Relaxed structures from a DFT study of an O vacancy holding one H in amorphous Ga-Zn oxide (Ga:Zn = 2:1)

They can include metastable forms and reference structures, such as a clean host or a free molecule. Learned potentials proposed many of the starting structures, and made any amorphous part.

A periodic cell (Ga48HO95Zn24, charge +1), relaxed in HSE06:
168
Lattice="12.7739 0 0 0 12.7739 0 0 0 12.7739" pbc="T T T"
O 4.71 4.011 0.21
Ga 0.925 4.511 0.177
O 7.272 4.995 0.255
Ga 9.089 11.534 0.449
O 2.836 11.552 0.417
Ga 4.678 11.644 0.424
Ga 3.64 5.587 0.726
Ga 4.226 8.505 0.75
O 10.846 7.906 0.895
O 0.09 10.03 1.003
Ga 1.966 10.009 1.034
O 12.676 0.792 1.127
O 9.778 0.352 1.171
Ga 11.527 6.24 1.19
Ga 7.093 9.022 1.204
Zn 1.714 0.118 1.332
O 7.788 2.434 1.265
Zn 3.383 2.969 1.364
O 7.766 10.706 1.359
Ga 6.277 3.822 1.471
O 2.225 4.544 1.593
Zn 8.363 5.9 1.696
O 3.083 1.256 1.824
O 12.645 3.872 1.782
O 10.131 5.164 1.845
O 8.25 7.799 2.015
O 5.349 12.323 1.958
O 5.6 8.405 2.106
Ga 11.268 0.675 2.249
O 3.013 8.927 2.271
Ga 9.857 8.492 2.386
O 10.423 10.2 2.363
O 4.133 5.999 2.528
O 12.71 6.474 2.57
O 5.086 3.07 2.745
Ga 11.063 3.828 2.698
Ga 12.312 10.647 2.729
O 1.344 11.44 2.7
Ga 8.521 1.64 2.81
O 6.888 5.17 2.781
O 10.369 2.161 2.92
Zn 4.56 1.096 3.032
Ga 0.958 4.696 3.15
Ga 6.526 11.868 3.267
Zn 5.957 6.94 3.436
Zn 2.9 7.271 3.426
O 8.185 12.685 3.374
O 11.489 12.18 3.505
Zn 3.923 4.447 3.731
Zn 4.563 9.47 3.655
Zn 9.61 11.406 3.715
O 10.323 7.538 3.916
O 2.166 3.522 4.037
Ga 12.188 7.462 4.031
O 12.714 9.281 3.984
O 6.271 10.28 4.039
O 7.937 2.462 4.301
Zn 7.165 4.176 4.311
O 11.97 4.257 4.275
O 1.641 6.068 4.341
Ga 2.147 11.902 4.258
O 5.621 0.311 4.52
O 4.394 7.676 4.733
O 3.456 10.709 4.738
O 2.853 0.74 4.805
O 7.38 7.485 4.807
Ga 9.062 6.965 5.236
Zn 7.417 9.386 5.211
O 9.078 10.436 5.274
Zn 7.149 1.111 5.435
Ga 2.096 2.323 5.362
O 4.62 4.942 5.509
H 9.346 5.394 5.518
O 0.769 11.663 5.501
Ga 0.229 9.866 5.721
O 12.447 7.237 5.838
O 0.291 1.926 5.858
Ga 11.872 3.404 5.867
Zn 4.392 0.407 6.113
Ga 1.014 6.005 6.07
O 7.055 4.167 6.17
Ga 4.279 6.64 6.249
Ga 12.733 0.194 6.475
Ga 3.264 10.278 6.49
O 10.204 2.934 6.601
Ga 5.183 3.516 6.563
O 1.702 9.305 6.587
O 10.921 12.684 6.572
O 8.269 0.135 6.679
O 3.31 2.796 6.691
Ga 10.125 10.953 6.66
O 9.447 7.887 6.797
O 11.584 9.885 6.814
O 5.755 1.705 6.894
Ga 8.626 3.973 7.037
O 12.738 4.671 6.954
O 2.516 6.488 7.029
Ga 9.657 1.157 7.234
O 3.453 11.912 7.343
Zn 11.384 7.964 7.36
O 3.924 8.857 7.435
O 6.779 9.638 7.373
O 5.544 6.809 7.722
Ga 8.398 8.845 7.933
Zn 7.443 11.618 7.926
Ga 2.14 8.089 8.022
O 9.15 10.542 8.232
O 0.529 12.711 8.223
O 8.315 2.532 8.299
O 5.606 3.876 8.319
O 8.326 5.291 8.338
Ga 5.497 8.613 8.307
Zn 2.808 3.407 8.399
Ga 6.46 5.465 8.595
O 0.333 8.234 8.586
Ga 6.439 2.028 8.678
O 0.997 2.923 8.812
Ga 12.61 4.281 8.819
Ga 2.272 12.129 8.775
O 10.365 1.029 9.005
O 10.869 6.945 9.049
O 6.733 0.177 9.139
O 7.976 7.856 9.387
Ga 11.877 0.019 9.483
Ga 9.197 6.486 9.517
O 10.995 3.845 9.631
O 2.048 10.501 9.576
Ga 9.651 2.593 9.668
O 2.753 7.54 9.699
Zn 0.188 9.946 9.688
O 11.426 11.078 9.71
O 2.803 0.808 9.759
O 0.562 5.66 9.825
O 3.345 4.457 9.872
Ga 12.399 7.237 10.012
O 5.144 9.122 10.012
Zn 9.64 10.635 10.298
Zn 1.365 1.939 10.397
O 5.66 2.268 10.368
Ga 2.375 5.905 10.4
O 6.42 5.311 10.497
Zn 4.427 0.856 10.599
O 7.632 10.708 10.6
Zn 3.169 9.223 10.657
O 12.623 0.778 10.931
Zn 4.864 3.934 10.918
Ga 7.022 12.444 10.881
O 8.463 2.786 11.084
O 9.308 5.576 11.12
O 12.357 8.637 11.168
Ga 6.441 9.472 11.227
Ga 7.868 4.49 11.373
Zn 10.875 4.441 11.558
O 5.383 12.471 11.708
O 8.451 0.122 11.914
O 0.941 2.909 12.058
Zn 6.342 6.583 12.088
O 2.228 5.665 12.193
O 10.168 10.44 12.204
O 7.273 8.229 12.261
Ga 12.292 1.782 12.428
O 10.656 2.616 12.424
O 12.185 5.534 12.418
O 2.703 8.933 12.481
O 4.585 6.919 12.647
Ga 8.981 1.743 12.699
Ga 11.556 9.306 12.664
O 5.329 9.934 12.757

A periodic cell (Ga48HO95Zn24, charge +1), relaxed in r2SCAN:
168
Lattice="12.7739 0 0 0 12.7739 0 0 0 12.7739" pbc="T T T"
Ga 8.978 1.686 0.012
O 5.301 9.943 0.008
O 4.672 3.967 0.137
Ga 0.929 4.468 0.158
O 7.238 4.952 0.269
O 2.805 11.568 0.413
Ga 4.648 11.674 0.36
Ga 9.087 11.491 0.473
Ga 3.645 5.537 0.702
Ga 4.204 8.479 0.756
O 10.835 7.847 0.985
O 0.071 10.012 1.029
Ga 1.954 10.01 1.069
O 9.845 0.29 1.152
O 12.665 0.83 1.205
Ga 11.544 6.183 1.219
Ga 7.086 8.996 1.22
Zn 1.676 0.107 1.349
Zn 3.421 2.877 1.283
O 7.833 2.437 1.356
Ga 6.333 3.797 1.519
O 7.743 10.708 1.462
O 2.228 4.491 1.568
Zn 8.364 5.852 1.721
O 12.632 3.866 1.781
O 10.133 5.115 1.859
O 5.367 12.341 1.887
O 2.986 1.253 1.97
O 8.228 7.759 2.021
O 5.583 8.36 2.1
Ga 11.237 0.658 2.31
O 2.998 8.89 2.289
O 10.405 10.137 2.43
O 4.149 5.935 2.51
Ga 9.828 8.427 2.477
O 5.082 2.947 2.588
O 12.724 6.448 2.603
Ga 11.072 3.806 2.749
O 1.347 11.397 2.718
O 6.921 5.127 2.822
Ga 12.292 10.608 2.758
Zn 4.571 1.031 3.027
Ga 8.457 1.776 3.002
O 10.335 2.149 3.018
Ga 1.011 4.646 3.148
Ga 6.598 11.789 3.125
Zn 5.958 6.879 3.431
Zn 2.875 7.189 3.387
O 8.188 12.754 3.41
O 11.485 12.144 3.546
Zn 4.561 9.438 3.649
Zn 4.056 4.324 3.667
Zn 9.584 11.408 3.715
O 2.26 3.496 4.029
O 10.262 7.409 3.997
O 12.71 9.229 4.007
O 6.27 10.256 4.008
Ga 12.149 7.407 4.067
O 12.047 4.219 4.299
Ga 2.164 11.882 4.268
O 1.661 6.01 4.374
O 5.619 0.208 4.485
O 7.802 2.554 4.505
Zn 7.149 4.361 4.587
O 4.343 7.613 4.685
O 7.296 7.534 4.827
O 3.426 10.639 4.774
O 2.897 0.693 4.887
O 5.258 4.543 5.185
O 9.059 10.399 5.241
Ga 2.138 2.296 5.348
Ga 8.93 6.931 5.313
Zn 7.345 9.429 5.325
Zn 7.115 0.998 5.425
O 0.801 11.638 5.526
O 8.691 5.09 5.646
Ga 0.232 9.859 5.724
O 0.367 1.872 5.866
Ga 11.971 3.35 5.888
O 12.427 7.211 5.876
Zn 4.447 0.221 6.086
Ga 0.992 5.964 6.086
Ga 4.136 7.118 6.411
Ga 12.735 0.158 6.508
Ga 3.268 10.23 6.542
O 10.917 12.711 6.527
Ga 5.045 3.406 6.558
Ga 10.074 10.999 6.624
O 8.274 0.137 6.68
O 10.381 2.907 6.705
O 3.227 2.991 6.719
O 1.661 9.299 6.722
O 11.563 9.936 6.781
O 5.68 1.647 6.886
O 9.457 7.744 6.891
O 0.018 4.616 7.014
O 2.432 6.561 7.074
Ga 9.671 1.167 7.247
Ga 8.954 4.133 7.181
Zn 11.313 8.067 7.327
O 4.089 8.815 7.335
O 6.875 9.604 7.414
O 3.456 11.851 7.4
O 5.422 6.723 7.681
O 6.231 3.981 7.861
Zn 7.474 11.604 7.961
Ga 1.843 8.073 8.129
Ga 8.504 8.803 8.118
O 8.436 2.557 8.228
O 9.153 10.621 8.19
O 0.474 12.635 8.267
Ga 5.654 8.504 8.388
Zn 2.732 3.443 8.473
Ga 6.552 2.075 8.559
O 8.575 5.31 8.564
Ga 6.639 5.662 8.617
O 0.011 8.055 8.646
Ga 2.196 12.002 8.792
O 1.005 2.791 8.876
Ga 12.633 4.17 8.885
O 10.335 0.943 9.046
O 6.808 0.232 9.146
O 7.354 7.518 9.16
O 9.768 8.39 9.521
O 1.95 10.313 9.487
Ga 11.815 12.686 9.552
Ga 9.669 2.515 9.73
O 11.017 3.768 9.718
O 3.487 4.605 9.717
H 10.967 6.264 9.708
O 2.616 7.592 9.713
O 0.616 5.583 9.807
Ga 9.113 6.701 9.782
Zn 0.097 9.806 9.816
O 11.413 10.976 9.828
O 2.748 0.59 9.87
O 5.445 2.384 10.012
O 5.054 9.161 10.004
Ga 12.256 7.04 10.189
Zn 9.672 10.24 10.316
Zn 4.5 0.81 10.391
Ga 2.394 5.909 10.372
Zn 1.357 1.77 10.455
O 6.4 5.236 10.491
O 7.604 10.624 10.573
Zn 3.148 9.223 10.677
Zn 4.842 3.963 10.927
Ga 7.068 12.377 10.859
O 12.561 0.703 10.996
O 8.412 2.718 11.095
Ga 6.346 9.47 11.243
O 9.242 5.627 11.288
O 12.392 8.495 11.282
Ga 7.844 4.439 11.376
Zn 10.817 4.437 11.611
O 5.386 12.481 11.634
O 8.398 0.078 11.997
O 0.919 2.858 12.047
Zn 6.335 6.545 12.092
O 2.241 5.604 12.152
O 7.241 8.221 12.247
O 10.111 10.32 12.274
O 12.189 5.53 12.398
Ga 12.252 1.758 12.468
O 10.617 2.612 12.461
O 2.682 8.936 12.496
O 4.563 6.902 12.615
Ga 11.53 9.233 12.732

A periodic cell (Ga48HO95Zn24, charge +1), relaxed in HSE06:
168
Lattice="12.7739 0 0 0 12.7739 0 0 0 12.7739" pbc="T T T"
Ga 8.982 1.686 0.005
O 5.297 9.943 0.002
O 4.672 3.971 0.123
Ga 0.929 4.468 0.162
O 7.238 4.943 0.258
O 2.81 11.549 0.432
Ga 4.649 11.669 0.364
Ga 9.08 11.492 0.457
Ga 3.647 5.529 0.697
Ga 4.214 8.478 0.756
O 10.85 7.836 0.992
O 0.082 10.003 1.042
O 9.844 0.284 1.139
Ga 1.961 9.992 1.062
O 12.664 0.834 1.2
Ga 11.558 6.174 1.241
Ga 7.098 8.983 1.211
O 7.837 2.43 1.347
Zn 3.416 2.88 1.275
Zn 1.676 0.097 1.365
O 7.762 10.684 1.446
Ga 6.336 3.795 1.506
O 2.229 4.487 1.563
Zn 8.373 5.833 1.714
O 12.638 3.877 1.797
O 3.01 1.238 1.932
O 10.146 5.114 1.882
O 5.387 12.33 1.88
O 8.241 7.745 2
O 5.594 8.363 2.094
Ga 11.236 0.65 2.295
O 3.006 8.886 2.283
O 10.423 10.109 2.446
O 4.147 5.926 2.502
Ga 9.831 8.41 2.472
O 5.086 2.947 2.564
O 12.723 6.453 2.627
O 1.342 11.402 2.736
Ga 11.08 3.799 2.76
O 6.924 5.118 2.809
Ga 12.299 10.601 2.767
Zn 4.592 1.033 2.992
Ga 8.467 1.759 2.984
O 10.339 2.142 2.995
Ga 6.585 11.795 3.147
Ga 1.022 4.629 3.154
Zn 5.965 6.881 3.419
Zn 2.882 7.175 3.382
O 8.184 12.743 3.39
O 11.478 12.138 3.527
Zn 4.067 4.316 3.66
Zn 4.55 9.434 3.661
Zn 9.583 11.394 3.7
O 2.268 3.474 4.018
O 10.258 7.41 4.003
O 12.719 9.231 4.024
O 6.254 10.263 4.019
Ga 12.139 7.419 4.073
O 12.053 4.194 4.309
Ga 2.156 11.879 4.284
O 1.673 5.981 4.375
O 5.618 0.217 4.482
O 7.821 2.539 4.484
Zn 7.162 4.341 4.568
O 4.338 7.605 4.686
O 7.307 7.538 4.814
O 3.41 10.636 4.795
O 2.884 0.689 4.896
O 5.277 4.503 5.171
O 9.052 10.42 5.246
Ga 8.926 6.924 5.314
Zn 7.347 9.432 5.32
Zn 7.115 1.009 5.423
Ga 2.14 2.295 5.351
O 0.793 11.644 5.54
O 8.686 5.088 5.65
Ga 0.239 9.867 5.735
O 0.373 1.877 5.886
Ga 11.975 3.348 5.903
O 12.434 7.203 5.872
Zn 4.438 0.23 6.083
Ga 0.992 5.957 6.074
Ga 4.129 7.144 6.417
Ga 12.735 0.165 6.521
O 10.92 12.711 6.538
Ga 5.047 3.402 6.56
Ga 3.261 10.241 6.564
Ga 10.076 11.001 6.623
O 8.275 0.157 6.688
O 10.38 2.912 6.711
O 3.229 2.999 6.715
O 1.656 9.313 6.753
O 11.555 9.931 6.763
O 5.68 1.648 6.889
O 9.45 7.743 6.887
O 0.022 4.62 7.018
O 2.423 6.579 7.06
Ga 9.676 1.172 7.249
Ga 8.954 4.135 7.182
Zn 11.309 8.066 7.311
O 4.109 8.832 7.323
O 6.883 9.601 7.419
O 3.446 11.86 7.413
O 5.417 6.729 7.677
O 6.218 3.983 7.866
Zn 7.488 11.612 7.965
Ga 1.812 8.057 8.128
Ga 8.506 8.803 8.113
O 8.433 2.568 8.229
O 9.156 10.616 8.184
O 0.472 12.65 8.277
Ga 5.66 8.508 8.385
Zn 2.721 3.462 8.463
Ga 6.551 2.073 8.56
O 8.569 5.318 8.55
Ga 6.632 5.662 8.608
O 12.768 8.067 8.649
Ga 2.193 12.018 8.808
O 1.002 2.821 8.892
Ga 12.627 4.191 8.893
O 10.339 0.961 9.043
O 7.352 7.513 9.148
O 6.812 0.234 9.154
O 9.756 8.382 9.521
O 1.942 10.346 9.519
Ga 11.808 12.695 9.555
Ga 9.668 2.526 9.724
O 11.012 3.779 9.712
O 3.47 4.621 9.716
H 10.961 6.253 9.719
O 2.6 7.597 9.703
O 0.604 5.607 9.81
Ga 9.087 6.703 9.778
Zn 0.097 9.822 9.835
O 11.409 10.99 9.828
O 2.746 0.606 9.879
O 5.446 2.382 10.009
O 5.062 9.153 10.001
Ga 12.238 7.061 10.184
Zn 9.679 10.227 10.324
Zn 4.5 0.813 10.403
Ga 2.381 5.919 10.379
Zn 1.342 1.776 10.455
O 6.405 5.235 10.481
O 7.6 10.629 10.586
Zn 3.148 9.224 10.669
Zn 4.837 3.97 10.907
Ga 7.063 12.377 10.864
O 12.549 0.713 10.996
O 8.421 2.724 11.089
Ga 6.341 9.475 11.245
O 9.23 5.623 11.273
O 12.381 8.501 11.288
Ga 7.841 4.436 11.367
Zn 10.816 4.449 11.607
O 5.384 12.477 11.638
O 8.392 0.083 11.996
O 0.912 2.861 12.056
Zn 6.327 6.538 12.088
O 2.238 5.603 12.155
O 7.227 8.218 12.239
O 10.124 10.321 12.283
O 12.188 5.52 12.421
Ga 12.249 1.761 12.468
O 10.615 2.61 12.452
O 2.694 8.93 12.495
O 4.562 6.899 12.626
Ga 11.534 9.231 12.749

A periodic cell (Ga48HO95Zn24, charge +1), relaxed in r2SCAN:
168
Lattice="12.7739 0 0 0 12.7739 0 0 0 12.7739" pbc="T T T"
Ga 0.871 4.585 0.019
O 5.357 9.949 0.007
Ga 8.977 1.658 0.14
O 7.012 4.885 0.402
O 2.812 11.592 0.424
Ga 4.65 11.669 0.368
Ga 3.569 5.56 0.543
Ga 9.061 11.495 0.583
Ga 4.205 8.524 0.738
Zn 3.488 2.878 0.986
O 10.748 7.909 0.952
O 0.057 10.041 1.052
Ga 1.946 10.047 1.059
O 9.86 0.263 1.244
O 12.703 0.906 1.211
Ga 11.511 6.257 1.168
Zn 1.706 0.161 1.329
Ga 7.059 9.01 1.253
O 2.166 4.617 1.431
O 7.933 2.434 1.545
O 7.726 10.702 1.548
O 12.564 4.057 1.607
O 10.103 5.136 1.743
Zn 8.35 5.909 1.688
O 2.996 1.374 1.858
Ga 6.576 3.764 1.856
O 5.354 12.34 1.902
O 8.203 7.785 2.102
O 5.574 8.349 2.124
Ga 11.299 0.678 2.329
O 3.03 8.94 2.268
O 5.072 2.981 2.442
O 4.25 5.882 2.377
O 10.4 10.179 2.448
O 12.691 6.551 2.52
Ga 9.822 8.466 2.499
Ga 11.07 3.838 2.66
O 1.355 11.422 2.688
Ga 12.306 10.637 2.777
Zn 4.536 1.07 2.975
Ga 1.031 4.732 3.005
O 7.124 5.137 3.04
O 10.424 2.166 3.077
Ga 8.576 1.744 3.168
Ga 6.591 11.841 3.163
Zn 3.052 7.177 3.258
Zn 6.08 6.89 3.466
O 8.228 12.729 3.491
Zn 4.119 4.338 3.596
O 11.524 12.165 3.581
Zn 4.586 9.444 3.656
Zn 9.636 11.417 3.806
O 2.284 3.582 3.912
Ga 12.223 7.445 4.046
O 10.326 7.488 4.016
O 12.738 9.274 4.029
O 6.269 10.296 4.041
O 12.1 4.237 4.171
O 1.711 6.142 4.161
Ga 2.183 11.852 4.237
O 5.641 0.271 4.455
O 7.834 2.543 4.604
O 2.96 0.685 4.688
O 4.48 7.553 4.656
O 3.433 10.617 4.783
Zn 7.328 4.382 4.87
O 7.382 7.576 4.921
Ga 2.138 2.277 5.126
O 5.315 4.423 5.192
Ga 9.041 6.996 5.34
Zn 7.391 9.48 5.293
O 9.129 10.385 5.339
Zn 7.119 0.981 5.508
O 0.859 11.65 5.544
O 0.398 1.779 5.64
O 8.938 5.191 5.742
Ga 0.269 9.896 5.742
Ga 12.108 3.326 5.774
O 12.534 7.163 5.848
Ga 1.185 5.959 5.888
Zn 4.416 0.226 6.037
Ga 4.277 7.157 6.411
Ga 12.747 0.185 6.488
Ga 4.918 3.27 6.532
O 3.136 2.806 6.614
O 10.516 2.861 6.632
Ga 3.255 10.268 6.566
O 10.935 12.73 6.603
O 8.335 0.088 6.715
O 0.594 4.423 6.66
O 1.688 9.29 6.738
Ga 10.139 11.039 6.71
O 11.615 9.938 6.823
O 5.668 1.557 6.904
O 2.559 6.594 6.968
O 9.578 7.77 6.985
Ga 9.651 1.272 7.277
Ga 9.781 4.638 7.325
Zn 11.484 8.032 7.309
O 4.192 8.868 7.257
O 6.91 9.66 7.417
O 3.433 11.894 7.397
O 5.623 6.833 7.752
Zn 2.047 3.61 7.984
O 5.895 3.851 7.967
Ga 8.512 8.846 8.015
Zn 7.531 11.627 8.019
Ga 1.805 7.998 8.079
O 8.383 2.51 8.301
O 9.24 10.537 8.312
O 0.48 12.669 8.253
Ga 5.649 8.64 8.384
Ga 6.542 2.019 8.581
Ga 6.525 5.42 8.551
O 8.384 5.378 8.565
O 0.444 2.856 8.737
O 0.056 8.074 8.729
Ga 12.036 4.26 8.783
Ga 2.2 12.083 8.829
H 10.764 6.284 8.87
O 10.265 0.91 9.104
O 6.822 0.194 9.192
O 3.116 4.429 9.41
O 7.836 8.014 9.514
O 1.979 10.393 9.534
Ga 11.831 12.772 9.536
O 10.606 6.914 9.616
O 2.654 7.521 9.621
O 0.364 5.566 9.697
O 2.659 0.771 9.831
Ga 9.469 2.438 9.817
Zn 0.114 9.836 9.785
O 11.431 11.041 9.852
Ga 8.808 6.53 9.983
O 5.102 9.136 10.036
O 10.765 3.687 10.062
O 5.571 2.348 10.15
Ga 2.217 5.809 10.172
Zn 1.203 1.991 10.266
Zn 9.623 10.672 10.38
Zn 4.373 0.934 10.477
O 6.307 5.265 10.476
Ga 12.303 6.997 10.508
Zn 4.566 3.926 10.581
Zn 3.121 9.16 10.644
O 7.613 10.711 10.651
Ga 6.992 12.452 10.944
O 12.567 0.747 11.004
Ga 6.449 9.422 11.238
O 8.308 2.633 11.292
O 12.354 8.611 11.316
Ga 7.561 4.283 11.501
O 8.965 5.522 11.492
O 5.296 12.535 11.647
O 0.838 2.97 11.95
Zn 10.594 4.405 11.861
O 2.068 5.779 11.982
O 8.336 0.069 12.123
O 12.044 5.724 12.228
Zn 6.247 6.512 12.157
O 7.238 8.163 12.315
O 10.068 10.386 12.289
Ga 12.252 1.815 12.456
O 4.299 4.019 12.501
O 2.675 8.988 12.479
O 4.485 6.971 12.555
O 10.597 2.608 12.714
Ga 11.494 9.32 12.765

A periodic cell (Ga48HO95Zn24, charge +1), relaxed in HSE06:
168
Lattice="12.7739 0 0 0 12.7739 0 0 0 12.7739" pbc="T T T"
Ga 0.869 4.582 0.019
Ga 11.502 9.318 0.008
O 5.351 9.948 0.008
Ga 8.973 1.658 0.132
O 7.016 4.878 0.392
O 2.818 11.576 0.441
Ga 4.651 11.666 0.375
Ga 3.568 5.553 0.539
Ga 9.054 11.496 0.567
Ga 4.212 8.521 0.739
Zn 3.471 2.894 1.003
O 10.773 7.9 0.964
O 0.069 10.038 1.062
Ga 1.954 10.034 1.057
O 9.855 0.26 1.23
O 12.698 0.908 1.203
Ga 11.529 6.245 1.191
Ga 7.066 8.999 1.247
Zn 1.704 0.151 1.34
O 2.165 4.597 1.424
O 7.929 2.429 1.535
O 7.742 10.681 1.529
O 12.561 4.088 1.613
Zn 8.357 5.897 1.688
O 3.019 1.348 1.827
Ga 6.577 3.763 1.842
O 10.115 5.14 1.769
O 5.376 12.337 1.895
O 8.216 7.778 2.082
O 5.583 8.348 2.121
Ga 11.293 0.673 2.311
O 3.039 8.937 2.266
O 5.077 2.984 2.429
O 4.237 5.874 2.367
O 12.695 6.558 2.547
Ga 9.826 8.459 2.491
O 10.417 10.161 2.461
Ga 11.078 3.836 2.671
O 1.353 11.426 2.704
Ga 12.314 10.636 2.784
Zn 4.553 1.071 2.951
O 10.422 2.163 3.049
Ga 1.043 4.716 3.011
O 7.119 5.132 3.027
Ga 8.58 1.734 3.15
Ga 6.584 11.849 3.178
Zn 3.058 7.17 3.256
Zn 6.089 6.9 3.468
O 8.227 12.723 3.471
Zn 4.126 4.334 3.596
O 11.519 12.167 3.562
Zn 4.58 9.444 3.664
Zn 9.636 11.412 3.797
O 2.289 3.55 3.894
O 10.321 7.498 4.02
Ga 12.207 7.465 4.049
O 12.743 9.282 4.042
O 6.262 10.303 4.041
O 12.111 4.209 4.175
O 1.741 6.104 4.161
Ga 2.177 11.854 4.251
O 5.641 0.276 4.455
O 7.851 2.537 4.584
O 2.95 0.683 4.701
O 4.479 7.55 4.661
O 3.42 10.618 4.798
Zn 7.34 4.371 4.852
O 7.393 7.587 4.912
Ga 2.137 2.275 5.135
O 5.329 4.397 5.185
Ga 9.041 7.001 5.341
Zn 7.391 9.49 5.292
O 9.124 10.405 5.346
Zn 7.116 1.001 5.505
O 0.85 11.655 5.553
O 0.403 1.783 5.664
O 8.943 5.2 5.739
Ga 12.115 3.327 5.79
O 12.545 7.165 5.836
Ga 0.277 9.902 5.751
Ga 1.188 5.961 5.876
Zn 4.407 0.237 6.04
Ga 4.268 7.179 6.416
Ga 12.743 0.188 6.497
Ga 4.92 3.273 6.535
O 3.138 2.821 6.61
O 10.518 2.867 6.64
Ga 3.25 10.275 6.579
O 10.935 12.727 6.613
O 8.332 0.11 6.716
O 0.602 4.432 6.653
Ga 10.144 11.035 6.714
O 1.685 9.302 6.76
O 11.612 9.932 6.811
O 5.665 1.562 6.905
O 2.551 6.616 6.958
O 9.574 7.776 6.982
O 4.207 8.883 7.25
Ga 9.652 1.276 7.28
Ga 9.788 4.653 7.319
Zn 11.485 8.029 7.298
O 6.915 9.656 7.419
O 3.423 11.896 7.407
O 5.616 6.837 7.752
Zn 2.053 3.632 7.983
O 5.889 3.856 7.968
Ga 8.512 8.848 8.014
Zn 7.543 11.638 8.012
Ga 1.782 7.992 8.082
O 8.372 2.5 8.31
O 9.239 10.536 8.309
O 0.475 12.678 8.259
Ga 5.654 8.642 8.382
Ga 6.52 5.422 8.544
Ga 6.537 2.012 8.582
O 8.378 5.38 8.55
O 0.454 2.88 8.745
O 0.042 8.077 8.731
Ga 12.04 4.269 8.796
Ga 2.191 12.087 8.836
H 10.772 6.286 8.883
O 10.269 0.923 9.101
O 6.813 0.185 9.196
O 3.112 4.454 9.415
O 7.842 8.005 9.502
Ga 11.822 12.772 9.535
O 10.604 6.908 9.626
O 2.639 7.526 9.617
O 1.967 10.408 9.551
O 0.358 5.581 9.71
O 2.654 0.763 9.844
Ga 9.465 2.444 9.812
Zn 0.106 9.833 9.794
O 11.425 11.046 9.848
Ga 8.806 6.521 9.968
O 5.109 9.135 10.031
O 5.552 2.34 10.134
O 10.758 3.693 10.052
Ga 2.21 5.821 10.184
Zn 1.194 1.985 10.266
Zn 9.625 10.661 10.39
Zn 4.374 0.915 10.481
O 6.316 5.261 10.467
Ga 12.288 6.995 10.531
Zn 4.564 3.925 10.576
Zn 3.116 9.164 10.64
O 7.613 10.706 10.666
Ga 6.989 12.443 10.944
O 12.554 0.751 10.999
Ga 6.438 9.428 11.245
O 8.308 2.638 11.286
O 12.348 8.609 11.326
Ga 7.564 4.284 11.495
O 8.962 5.518 11.477
O 5.299 12.523 11.652
Zn 10.595 4.406 11.852
O 0.819 2.973 11.95
O 2.06 5.779 11.989
O 8.334 0.071 12.114
Zn 6.236 6.505 12.146
O 12.041 5.724 12.24
O 7.22 8.159 12.308
O 10.083 10.386 12.299
Ga 12.245 1.812 12.45
O 4.289 4.019 12.494
O 2.685 8.984 12.482
O 4.482 6.967 12.565
O 10.592 2.602 12.699
